Relaxed structures: Cs2LiInCl6

In Cs2LiInCl6, a fraction x of the Cs atoms was replaced by K. Every composition used one cell of 10 atoms with 2 of these sites, and the atoms and the lattice relaxed.

Cs2LiInCl6 (P-3m1), relaxed in TM (VASP):
{"group": "P-3m1", "cell": {"a": 7.198, "c": 6.121}, "sites": [["Cl", "6i", 0.1622, 0.3244, 0.2532], ["Cs", "2d", "1/3", "2/3", 0.7502], ["In", "1b", 0, 0, 0.5], ["Li", "1a", 0, 0, 0]]}

CsKLiInCl6 (P3m1), relaxed in PBEsol (our DFT code):
{"group": "P3m1", "cell": {"a": 7.131, "c": 6.207}, "sites": [["Cl", "3d", 0.1626, 0.3252, 0.247], ["Cl", "3d", 0.3256, 0.1628, 0.7335], ["Cs", "1b", "1/3", "2/3", 0.7525], ["In", "1a", 0, 0, 0.4899], ["K", "1c", "2/3", "1/3", 0.3233], ["Li", "1a", 0, 0, 0.9931]]}

CsKLiInCl6 (P3m1), relaxed in r2SCAN+D3(BJ)-ATM (our DFT code):
{"group": "P3m1", "cell": {"a": 7.14, "c": 6.18}, "sites": [["Cl", "3d", 0.1628, 0.3255, 0.2483], ["Cl", "3d", 0.327, 0.1635, 0.7355], ["Cs", "1b", "1/3", "2/3", 0.755], ["In", "1a", 0, 0, 0.4926], ["K", "1c", "2/3", "1/3", 0.3067], ["Li", "1a", 0, 0, 0.9944]]}

CsKLiInCl6 (P3m1), relaxed in TM (VASP):
{"group": "P3m1", "cell": {"a": 7.081, "c": 6.105}, "sites": [["Cl", "3d", 0.1642, 0.3284, 0.2475], ["Cl", "3d", 0.3304, 0.1652, 0.7403], ["Cs", "1b", "1/3", "2/3", 0.7502], ["In", "1a", 0, 0, 0.4953], ["K", "1c", "2/3", "1/3", 0.2956], ["Li", "1a", 0, 0, 0.9954]]}

K2LiInCl6 (P-3m1), unstable to distortion according to a learned potential, relaxed in PBEsol (our DFT code):
{"group": "P-3m1", "cell": {"a": 6.988, "c": 6.175}, "sites": [["Cl", "6i", 0.1657, 0.3314, 0.2563], ["In", "1b", 0, 0, 0.5], ["K", "2d", "1/3", "2/3", 0.6963], ["Li", "1a", 0, 0, 0]]}

K2LiInCl6 (P-3m1), unstable to distortion according to a learned potential, relaxed in r2SCAN+D3(BJ)-ATM (our DFT code):
{"group": "P-3m1", "cell": {"a": 6.973, "c": 6.109}, "sites": [["Cl", "6i", 0.1666, 0.3332, 0.2546], ["In", "1b", 0, 0, 0.5], ["K", "2d", "1/3", "2/3", 0.7231], ["Li", "1a", 0, 0, 0]]}
